Relaxed structures from a DFT study of Mo((CH3)3CN)2(N(CH3)2)2 adsorbed on Mo/Si-terminated tetragonal MoSi2(110)

They can include metastable forms and reference structures, such as a clean host or a free molecule. Learned potentials proposed many of the starting structures, and made any amorphous part.

A slab (C12H30Mo37N4Si72), relaxed in rev-vdW-DF2 with the first 54 atoms held:
155
Lattice="13.6297 0 0 -6.8034 11.8102 0 0 0 25" pbc="T T F"
Si 3.422 0.648 6
Si 7.966 0.648 6
Si 12.509 0.648 6
Mo 1.138 1.968 6
Mo 5.681 1.968 6
Mo 10.224 1.968 6
Si -1.147 3.289 6
Si 3.396 3.289 6
Si 7.94 3.289 6
Si 1.154 4.585 6
Si 5.698 4.585 6
Si 10.241 4.585 6
Mo -1.13 5.905 6
Mo 3.413 5.905 6
Mo 7.956 5.905 6
Si -3.415 7.226 6
Si 1.129 7.226 6
Si 5.672 7.226 6
Si -1.113 8.521 6
Si 3.43 8.521 6
Si 7.973 8.521 6
Mo -3.398 9.842 6
Mo 1.145 9.842 6
Mo 5.689 9.842 6
Si -5.683 11.162 6
Si -1.139 11.162 6
Si 3.404 11.162 6
Mo 0 0 8.274
Mo 4.543 0 8.274
Mo 9.086 0 8.274
Si 2.259 1.321 8.274
Si 6.802 1.321 8.274
Si 11.345 1.321 8.274
Si 0.017 2.616 8.274
Si 4.56 2.616 8.274
Si 9.103 2.616 8.274
Mo -2.268 3.937 8.274
Mo 2.275 3.937 8.274
Mo 6.819 3.937 8.274
Si -0.009 5.257 8.274
Si 4.534 5.257 8.274
Si 9.077 5.257 8.274
Si -2.251 6.553 8.274
Si 2.292 6.553 8.274
Si 6.835 6.553 8.274
Mo -4.536 7.873 8.274
Mo 0.008 7.873 8.274
Mo 4.551 7.873 8.274
Si -2.277 9.194 8.274
Si 2.266 9.194 8.274
Si 6.809 9.194 8.274
Si -4.519 10.49 8.274
Si 0.024 10.49 8.274
Si 4.568 10.49 8.274
Mo 1.137 1.96 10.513
Mo 5.681 1.977 10.513
Mo -1.144 5.88 10.53
Mo 3.408 5.909 10.508
Mo 7.949 5.899 10.524
Mo -3.393 9.838 10.508
Mo 5.696 9.848 10.524
Mo 1.159 9.867 10.53
Si 3.426 0.644 10.561
Si 12.519 0.642 10.557
Si 7.972 0.655 10.588
Mo 10.224 1.968 10.569
Si -1.153 3.281 10.588
Si 3.393 3.293 10.561
Si 7.929 3.295 10.557
Si 1.151 4.586 10.562
Si 5.682 4.595 10.56
Si 10.237 4.576 10.593
Si -3.412 7.223 10.565
Si 1.127 7.228 10.562
Si 5.668 7.228 10.568
Si -1.111 8.519 10.562
Si 3.428 8.524 10.565
Si 7.977 8.519 10.568
Si -5.667 11.152 10.56
Si -1.136 11.161 10.562
Si 3.408 11.171 10.593
Mo 4.552 0.003 12.707
Mo 2.266 3.934 12.707
Mo 6.783 3.954 12.723
Mo -4.528 7.867 12.712
Mo 0.008 7.873 12.702
Mo 4.543 7.88 12.712
Mo -6.768 11.793 12.723
Si 2.269 1.335 12.802
Si 6.748 1.336 12.786
Si 11.423 1.266 12.826
Si 0.071 2.6 12.787
Si 4.549 2.601 12.802
Si 9.025 2.671 12.826
Si -0.028 5.29 12.817
Si 4.49 5.282 12.824
Si 9.034 5.295 12.812
Si -2.211 6.545 12.82
Si 2.31 6.543 12.825
Si 6.842 6.566 12.823
Si -2.295 9.204 12.825
Si 2.226 9.202 12.82
Si 6.803 9.181 12.823
Si -4.475 10.465 12.824
Si 0.043 10.457 12.817
Si 4.611 10.452 12.812
Mo 9.108 0.065 12.874
Mo 11.34 3.872 12.874
H 6.967 4.388 14.905
H 6.677 11.359 14.907
Mo 10.224 1.968 15.133
N -2.201 3.942 15.064
N 2.216 11.805 15.064
H 0.653 1.149 15.318
H 6.165 2.787 15.316
H 9.754 5.216 15.291
H 3.891 10.531 15.291
H 7.127 0.915 15.352
H -0.308 3.021 15.351
H -0.298 4.805 15.453
H -2.294 6.022 15.483
H 2.309 9.725 15.482
H 0.313 10.941 15.454
C 7.7 0.045 15.694
C 0.236 0.22 15.722
C 6.582 3.717 15.72
C -0.882 3.892 15.693
C -2.862 5.089 15.685
C 2.877 10.657 15.684
N 11.609 1.107 15.941
N 8.838 2.83 15.94
H 5.771 4.277 16.213
H -5.757 11.469 16.215
H 8.357 5.562 16.631
H 5.286 10.186 16.634
C 12.692 0.501 16.69
C 7.755 3.436 16.688
H 7.813 0.092 16.79
H -0.994 3.845 16.79
H 10.717 4.953 16.778
H 2.928 10.794 16.778
H 6.715 1.642 17.443
H 0.104 2.295 17.444
C 8.133 4.777 17.363
C 5.51 10.972 17.366
C -0.441 1.428 17.827
C 7.259 2.511 17.826
H 8.995 4.649 18.031
H 7.279 5.117 17.966
H 6.364 10.632 17.969
H 4.647 11.1 18.034
H 12.333 1.779 18.422
H 8.115 2.161 18.422
H 0.238 0.869 18.489
H 6.58 3.069 18.486

A slab (C12H30Mo37N4Si72), relaxed in rev-vdW-DF2 with the first 54 atoms held:
155
Lattice="13.6297 0 0 -6.8034 11.8102 0 0 0 25" pbc="T T F"
Si 3.422 0.648 6
Si 7.966 0.648 6
Si 12.509 0.648 6
Mo 1.138 1.968 6
Mo 5.681 1.968 6
Mo 10.224 1.968 6
Si -1.147 3.289 6
Si 3.396 3.289 6
Si 7.94 3.289 6
Si 1.154 4.585 6
Si 5.698 4.585 6
Si 10.241 4.585 6
Mo -1.13 5.905 6
Mo 3.413 5.905 6
Mo 7.956 5.905 6
Si -3.415 7.226 6
Si 1.129 7.226 6
Si 5.672 7.226 6
Si -1.113 8.521 6
Si 3.43 8.521 6
Si 7.973 8.521 6
Mo -3.398 9.842 6
Mo 1.145 9.842 6
Mo 5.689 9.842 6
Si -5.683 11.162 6
Si -1.139 11.162 6
Si 3.404 11.162 6
Mo 0 0 8.274
Mo 4.543 0 8.274
Mo 9.086 0 8.274
Si 2.259 1.321 8.274
Si 6.802 1.321 8.274
Si 11.345 1.321 8.274
Si 0.017 2.616 8.274
Si 4.56 2.616 8.274
Si 9.103 2.616 8.274
Mo -2.268 3.937 8.274
Mo 2.275 3.937 8.274
Mo 6.819 3.937 8.274
Si -0.009 5.257 8.274
Si 4.534 5.257 8.274
Si 9.077 5.257 8.274
Si -2.251 6.553 8.274
Si 2.292 6.553 8.274
Si 6.835 6.553 8.274
Mo -4.536 7.873 8.274
Mo 0.008 7.873 8.274
Mo 4.551 7.873 8.274
Si -2.277 9.194 8.274
Si 2.266 9.194 8.274
Si 6.809 9.194 8.274
Si -4.519 10.49 8.274
Si 0.024 10.49 8.274
Si 4.568 10.49 8.274
Mo 1.139 1.978 10.533
Mo 5.684 1.967 10.508
Mo 10.24 1.994 10.534
Mo 3.412 5.9 10.514
Mo 7.957 5.911 10.514
Mo -3.404 9.84 10.52
Mo 1.136 9.823 10.516
Mo 5.685 9.846 10.507
Si 3.425 0.646 10.569
Si 7.963 0.646 10.554
Si 12.505 0.646 10.567
Si -1.141 3.285 10.578
Si 3.412 3.281 10.556
Si 7.94 3.284 10.561
Si 1.157 4.586 10.562
Si 5.699 4.585 10.562
Si 10.239 4.585 10.568
Mo -1.135 5.891 10.596
Si -3.42 7.232 10.559
Si 1.125 7.224 10.591
Si 5.671 7.23 10.569
Si -1.109 8.518 10.595
Si 3.428 8.526 10.562
Si 7.957 8.534 10.557
Si -5.682 11.161 10.572
Si -1.135 11.162 10.561
Si 3.404 11.16 10.554
Mo 13.623 0.007 12.707
Mo 2.296 3.927 12.709
Mo 6.83 3.946 12.698
Mo 4.543 7.878 12.709
Mo 9.08 7.877 12.708
Mo -2.247 11.807 12.71
Mo 2.274 11.795 12.683
Si 2.259 1.303 12.822
Si 6.79 1.328 12.82
Si 11.303 1.301 12.825
Si 0.061 2.563 12.837
Si 4.604 2.601 12.824
Si 9.113 2.561 12.816
Si 4.547 5.276 12.808
Si 9.009 5.264 12.77
Si 2.355 6.546 12.784
Si -2.3 6.632 12.811
Si 6.835 6.555 12.831
Si 2.24 9.228 12.816
Si 6.783 9.217 12.826
Si -2.324 9.251 12.808
Si -4.514 10.481 12.85
Si 0.07 10.471 12.801
Si 4.579 10.476 12.82
Si 0.069 5.21 12.876
Mo 0.003 7.844 12.9
Mo 11.326 3.955 13.054
H 2.271 3.543 14.765
H -4.184 7.73 14.873
N 11.224 4.1 14.984
Mo -1.077 5.81 15.043
H 9.307 5.948 15.146
N -0.001 7.904 15.111
H 8.749 2.774 15.216
H 10.681 1.328 15.318
H 2.894 5.203 15.306
H 1.913 7.019 15.398
H -1.728 9.123 15.381
H -0.172 10.009 15.374
C 2.553 4.215 15.627
C 9.645 6.873 15.634
H 1.879 8.793 15.591
C -0.675 9.073 15.692
C 1.312 7.856 15.771
H 0.627 2.313 15.933
N 0.236 4.999 15.928
H 12.251 1.853 15.969
N -2.624 6.816 16.037
C 11.168 1.898 16.123
C 9.119 3.299 16.11
C 10.656 3.351 16.149
H 3.393 3.694 16.114
H 8.668 4.3 16.137
H 8.949 7.095 16.466
C 1.327 4.284 16.551
H -0.629 9.046 16.794
C 0.905 2.835 16.861
H 1.182 7.744 16.864
H 8.758 2.735 16.986
H 10.925 1.399 17.074
H 1.752 2.297 17.316
C -2.424 7.35 17.375
H -2.682 8.425 17.44
C 11.04 3.992 17.496
H -1.521 4.229 17.546
H 0.059 2.801 17.558
H 10.477 4.916 17.658
H 2.146 5.98 17.677
H -1.379 7.227 17.691
C 1.721 4.986 17.866
H -3.057 6.827 18.118
H 10.789 3.297 18.311
H 2.47 4.385 18.404
H 0.837 5.1 18.51

A slab (C12H30Mo37N4Si72), relaxed in rev-vdW-DF2 with the first 54 atoms held:
155
Lattice="13.6297 0 0 -6.8034 11.8102 0 0 0 25" pbc="T T F"
Si 3.422 0.648 6
Si 7.966 0.648 6
Si 12.509 0.648 6
Mo 1.138 1.968 6
Mo 5.681 1.968 6
Mo 10.224 1.968 6
Si -1.147 3.289 6
Si 3.396 3.289 6
Si 7.94 3.289 6
Si 1.154 4.585 6
Si 5.698 4.585 6
Si 10.241 4.585 6
Mo -1.13 5.905 6
Mo 3.413 5.905 6
Mo 7.956 5.905 6
Si -3.415 7.226 6
Si 1.129 7.226 6
Si 5.672 7.226 6
Si -1.113 8.521 6
Si 3.43 8.521 6
Si 7.973 8.521 6
Mo -3.398 9.842 6
Mo 1.145 9.842 6
Mo 5.689 9.842 6
Si -5.683 11.162 6
Si -1.139 11.162 6
Si 3.404 11.162 6
Mo 0 0 8.274
Mo 4.543 0 8.274
Mo 9.086 0 8.274
Si 2.259 1.321 8.274
Si 6.802 1.321 8.274
Si 11.345 1.321 8.274
Si 0.017 2.616 8.274
Si 4.56 2.616 8.274
Si 9.103 2.616 8.274
Mo -2.268 3.937 8.274
Mo 2.275 3.937 8.274
Mo 6.819 3.937 8.274
Si -0.009 5.257 8.274
Si 4.534 5.257 8.274
Si 9.077 5.257 8.274
Si -2.251 6.553 8.274
Si 2.292 6.553 8.274
Si 6.835 6.553 8.274
Mo -4.536 7.873 8.274
Mo 0.008 7.873 8.274
Mo 4.551 7.873 8.274
Si -2.277 9.194 8.274
Si 2.266 9.194 8.274
Si 6.809 9.194 8.274
Si -4.519 10.49 8.274
Si 0.024 10.49 8.274
Si 4.568 10.49 8.274
Si 7.95 0.655 10.538
Mo 1.124 1.944 10.536
Mo 5.675 1.971 10.507
Mo 10.222 1.963 10.524
Mo -1.128 5.899 10.508
Mo 3.42 5.925 10.517
Mo 7.965 5.907 10.524
Si 7.978 8.517 10.544
Mo -3.393 9.831 10.51
Mo 1.142 9.845 10.522
Mo 5.719 9.839 10.546
Si 12.506 0.615 10.612
Si 3.419 0.652 10.563
Si -1.143 3.278 10.563
Si 3.397 3.291 10.554
Si 7.936 3.291 10.568
Si 1.152 4.586 10.553
Si 5.69 4.589 10.56
Si 10.243 4.583 10.567
Si -3.399 7.215 10.557
Si 1.136 7.226 10.558
Si 5.66 7.234 10.593
Si -1.11 8.513 10.562
Si 3.454 8.548 10.613
Si -5.684 11.164 10.577
Si -1.14 11.162 10.558
Si 3.412 11.156 10.599
Mo 9.022 0.045 12.704
Mo 6.805 3.946 12.708
Mo 11.37 3.92 12.704
Mo 2.282 3.955 12.686
Mo -4.527 7.879 12.71
Mo 0.01 7.859 12.708
Mo -2.273 11.796 12.699
Si 6.748 1.349 12.818
Si 11.309 1.332 12.779
Si 2.239 1.37 12.824
Si 0.054 2.637 12.826
Si 4.571 2.608 12.825
Si 9.109 2.643 12.816
Si -0.025 5.266 12.816
Si 4.488 5.293 12.804
Si 9.065 5.255 12.835
Si -2.229 6.519 12.826
Si 2.306 6.516 12.812
Si 6.856 6.506 12.788
Si 6.826 9.144 12.788
Si -2.266 9.19 12.809
Si 2.194 9.192 12.795
Si -4.447 10.475 12.751
Si 0.001 10.463 12.813
Mo 4.551 7.901 12.896
Mo 0.055 0.003 13.033
Si 4.216 10.557 13.389
H 8.623 7.433 14.783
H 8.633 0.261 14.885
Mo 6.008 9.888 15.008
N -6.598 11.625 15.029
N 4.617 7.755 15.091
H -4.307 9.11 15.072
H 2.89 0.117 15.237
N 4.187 10.651 15.153
H 1.596 2.346 15.306
H 6.317 6.493 15.333
H 10.373 1.699 15.415
H 4.747 5.642 15.367
C 8.718 8.304 15.517
H 2.765 8.729 15.457
H 2.704 6.944 15.565
C 5.271 6.579 15.663
C 3.325 7.842 15.776
H 1.532 10.525 15.767
C 1.995 11.518 15.847
H -0.073 2.376 15.916
N 7.415 8.754 15.955
H 11.908 1.118 16.066
C 0.935 1.974 16.102
C 0.933 0.44 16.178
C 10.824 1.094 16.214
C 3.491 11.457 16.172
C -4.413 11.757 16.204
H -4.314 7.876 16.341
H -4.365 10.686 16.439
H 8.254 0.301 16.6
H 5.247 6.613 16.767
H 3.469 7.885 16.873
H 2.955 0.496 16.975
H 1.298 2.385 17.058
H 10.581 1.573 17.176
C 7.135 8.348 17.323
C 0.295 0.051 17.526
H 7.267 7.26 17.468
H 6.098 8.599 17.602
H 3.141 9.824 17.588
C 3.651 10.794 17.555
H 6.986 10.776 17.602
H 12.96 0.545 17.681
H 4.711 10.637 17.797
H 7.806 8.859 18.044
H 0.963 0.358 18.346
H 3.22 11.438 18.335

A slab (C12H30Mo37N4Si72), relaxed in rev-vdW-DF2 with the first 54 atoms held:
155
Lattice="13.6297 0 0 -6.8034 11.8102 0 0 0 25" pbc="T T F"
Si 3.422 0.648 6
Si 7.966 0.648 6
Si 12.509 0.648 6
Mo 1.138 1.968 6
Mo 5.681 1.968 6
Mo 10.224 1.968 6
Si -1.147 3.289 6
Si 3.396 3.289 6
Si 7.94 3.289 6
Si 1.154 4.585 6
Si 5.698 4.585 6
Si 10.241 4.585 6
Mo -1.13 5.905 6
Mo 3.413 5.905 6
Mo 7.956 5.905 6
Si -3.415 7.226 6
Si 1.129 7.226 6
Si 5.672 7.226 6
Si -1.113 8.521 6
Si 3.43 8.521 6
Si 7.973 8.521 6
Mo -3.398 9.842 6
Mo 1.145 9.842 6
Mo 5.689 9.842 6
Si -5.683 11.162 6
Si -1.139 11.162 6
Si 3.404 11.162 6
Mo 0 0 8.274
Mo 4.543 0 8.274
Mo 9.086 0 8.274
Si 2.259 1.321 8.274
Si 6.802 1.321 8.274
Si 11.345 1.321 8.274
Si 0.017 2.616 8.274
Si 4.56 2.616 8.274
Si 9.103 2.616 8.274
Mo -2.268 3.937 8.274
Mo 2.275 3.937 8.274
Mo 6.819 3.937 8.274
Si -0.009 5.257 8.274
Si 4.534 5.257 8.274
Si 9.077 5.257 8.274
Si -2.251 6.553 8.274
Si 2.292 6.553 8.274
Si 6.835 6.553 8.274
Mo -4.536 7.873 8.274
Mo 0.008 7.873 8.274
Mo 4.551 7.873 8.274
Si -2.277 9.194 8.274
Si 2.266 9.194 8.274
Si 6.809 9.194 8.274
Si -4.519 10.49 8.274
Si 0.024 10.49 8.274
Si 4.568 10.49 8.274
Si 12.499 0.668 10.546
Mo 5.672 1.946 10.534
Mo 1.131 1.972 10.521
Mo 10.224 1.968 10.511
Mo -1.129 5.906 10.514
Mo 3.429 5.924 10.536
Mo 7.954 5.903 10.536
Si -1.098 8.513 10.529
Mo -3.402 9.834 10.512
Mo 1.153 9.84 10.513
Mo 5.678 9.844 10.513
Si 3.41 0.631 10.578
Si 7.959 0.647 10.573
Si -1.147 3.297 10.571
Si 3.397 3.281 10.567
Si 7.939 3.279 10.562
Si 1.159 4.588 10.565
Si 5.699 4.574 10.564
Si 10.237 4.587 10.564
Si -3.421 7.218 10.586
Si 1.145 7.217 10.57
Si 5.697 7.218 10.617
Si 3.446 8.519 10.578
Si 7.999 8.505 10.576
Si -5.672 11.172 10.562
Si -1.14 11.154 10.573
Si 3.401 11.167 10.56
Si 6.821 9.334 12.642
Mo -0.005 0.048 12.707
Mo 2.284 3.944 12.71
Mo 6.823 3.904 12.719
Mo -2.277 3.961 12.716
Mo 0.025 7.869 12.696
Si -2.247 9.155 12.671
Mo -2.289 11.756 12.749
Mo 2.282 11.804 12.715
Si 6.766 1.305 12.843
Si 2.239 1.354 12.811
Si 11.33 1.367 12.826
Si 0.032 2.647 12.827
Si 4.581 2.581 12.847
Si 9.12 2.597 12.813
Si 4.523 5.215 12.798
Si -0.02 5.276 12.817
Si 9.069 5.258 12.813
Si -2.224 6.564 12.826
Mo -4.556 7.927 12.839
Si 2.257 9.177 12.796
Si 0.066 10.477 12.819
Si 4.547 10.526 12.793
Si 2.342 6.533 12.855
Si 6.878 6.462 12.949
Mo 4.633 7.885 12.873
Si -4.573 10.528 13.099
N -4.602 9.41 14.563
H -2.146 11.077 14.735
H -6.341 11.443 14.73
Mo 6.998 8.248 14.95
H -1.69 8.776 15.029
N 4.739 7.811 15.078
H 7.429 4.399 15.168
H 5.08 5.728 15.3
H 2.779 8.537 15.437
H 4.048 9.799 15.425
H 12.458 0.044 15.476
H 3.146 0.063 15.45
H 3.411 6.245 15.649
H -2.909 7.606 15.563
C -2.924 11.062 15.556
C 6.626 11.343 15.636
H 9.763 5.515 15.711
C 4.478 6.526 15.747
C 3.822 8.769 15.724
C -3.593 9.673 15.685
C -2.497 8.603 15.761
N 6.478 9.953 15.992
N 7.496 6.958 16.053
C 7.238 4.488 16.257
H 0.34 0.12 16.413
H 6.156 4.461 16.433
H -2.319 11.272 16.456
H 7.69 3.611 16.745
C 9.416 5.615 16.751
C 7.888 5.775 16.805
H 4.721 6.599 16.824
H -2.024 8.601 16.757
H 3.877 8.69 16.823
C -4.302 9.706 17.05
H -5 10.547 17.111
H -3.715 6.478 17.211
H -4.854 8.776 17.234
H 9.712 4.709 17.302
C 6.063 9.856 17.381
H 5.113 10.395 17.569
H 5.933 8.809 17.681
H -3.547 9.832 17.842
H 6.818 10.309 18.057
C 7.45 5.985 18.268
H 6.359 6.098 18.337
H 7.922 6.886 18.685
H 7.749 5.119 18.879
